Relaxed surfaces of NbInRh2 (I4/mmm)

Miller indices refer to the conventional cell with roughly a = 4.2 Å, c = 7.5 Å. A slab's termination, or an adsorbate's site, needn't be the most stable one. Unless it was free, the lattice is the bulk crystal's, which may come from another functional.

A (112) slab (4 In, 4 Nb and 8 Rh atoms), relaxed in RPBE:
16
Lattice="4.8002 0 0 0 5.953 0 0 0 21.7855" pbc="T T F"
In 2.11 0 6.976
Rh 4.518 1.479 7.473
Rh 4.518 4.474 7.473
Nb 2.141 2.976 7.664
Nb 4.797 0 9.525
Rh 2.304 1.449 9.692
Rh 2.304 4.504 9.692
In 4.69 2.976 9.782
In 3.064 0 12.003
Rh 0.651 1.528 12.093
Rh 0.651 4.425 12.093
Nb 2.958 2.976 12.261
Nb 0.814 0 14.122
Rh 3.236 1.498 14.313
Rh 3.236 4.455 14.313
In 0.845 2.976 14.809

A (112) slab with H added as an adsorbate (1 H, 8 In, 8 Nb and 16 Rh atoms), relaxed in RPBE with the first 16 atoms held:
33
Lattice="4.8002 5.953 0 -4.8002 5.953 0 0 0 21.7855" pbc="T T F"
In -2.69 5.953 5.726
In 2.11 5.953 5.726
Rh -0.282 1.479 6.223
Rh -0.282 4.474 6.223
Rh -0.282 7.432 6.223
Rh -0.282 10.427 6.223
Nb 2.141 2.976 6.414
Nb 2.141 8.929 6.414
Nb -0.004 5.953 8.275
Nb 4.797 5.953 8.275
Rh -2.496 4.504 8.442
Rh 2.304 4.504 8.442
Rh -2.496 7.402 8.442
Rh 2.304 7.402 8.442
In -0.11 2.976 8.532
In -0.11 8.929 8.532
In -1.735 5.953 10.732
In 3.073 5.953 10.746
Rh 0.645 4.43 10.843
Rh 0.645 7.474 10.842
Rh 0.654 1.524 10.866
Rh 0.653 10.381 10.867
Nb -1.889 2.984 10.989
Nb -1.888 8.923 10.99
Nb -3.816 5.953 12.938
Nb 0.908 5.953 12.886
Rh -1.437 4.464 13.043
Rh -1.436 7.442 13.042
Rh 3.348 4.455 13.06
Rh 3.349 7.451 13.057
In 0.97 2.981 13.588
In 0.97 8.925 13.586
H 4.132 5.956 14.037

A (112) slab with H added as an adsorbate (1 H, 8 In, 8 Nb and 16 Rh atoms), relaxed in RPBE with the first 16 atoms held:
33
Lattice="4.8002 5.953 0 -4.8002 5.953 0 0 0 21.7855" pbc="T T F"
In -2.69 5.953 5.726
In 2.11 5.953 5.726
Rh -0.282 1.479 6.223
Rh -0.282 4.474 6.223
Rh -0.282 7.432 6.223
Rh -0.282 10.427 6.223
Nb 2.141 2.976 6.414
Nb 2.141 8.929 6.414
Nb -0.004 5.953 8.275
Nb 4.797 5.953 8.275
Rh -2.496 4.504 8.442
Rh 2.304 4.504 8.442
Rh -2.496 7.402 8.442
Rh 2.304 7.402 8.442
In -0.11 2.976 8.532
In -0.11 8.929 8.532
In -1.729 5.953 10.739
In 3.057 5.953 10.747
Rh 0.652 4.419 10.837
Rh 0.652 7.487 10.837
Rh 0.64 1.517 10.864
Rh 0.64 10.389 10.864
Nb -1.883 2.986 10.975
Nb -1.883 8.92 10.975
Nb -3.862 5.953 12.917
Nb 0.888 5.953 12.909
Rh -1.472 4.453 13.039
Rh -1.472 7.453 13.039
Rh 3.355 4.475 13.07
Rh 3.355 7.431 13.07
In 0.937 2.977 13.565
In 0.937 8.929 13.565
H 2.634 5.953 13.998
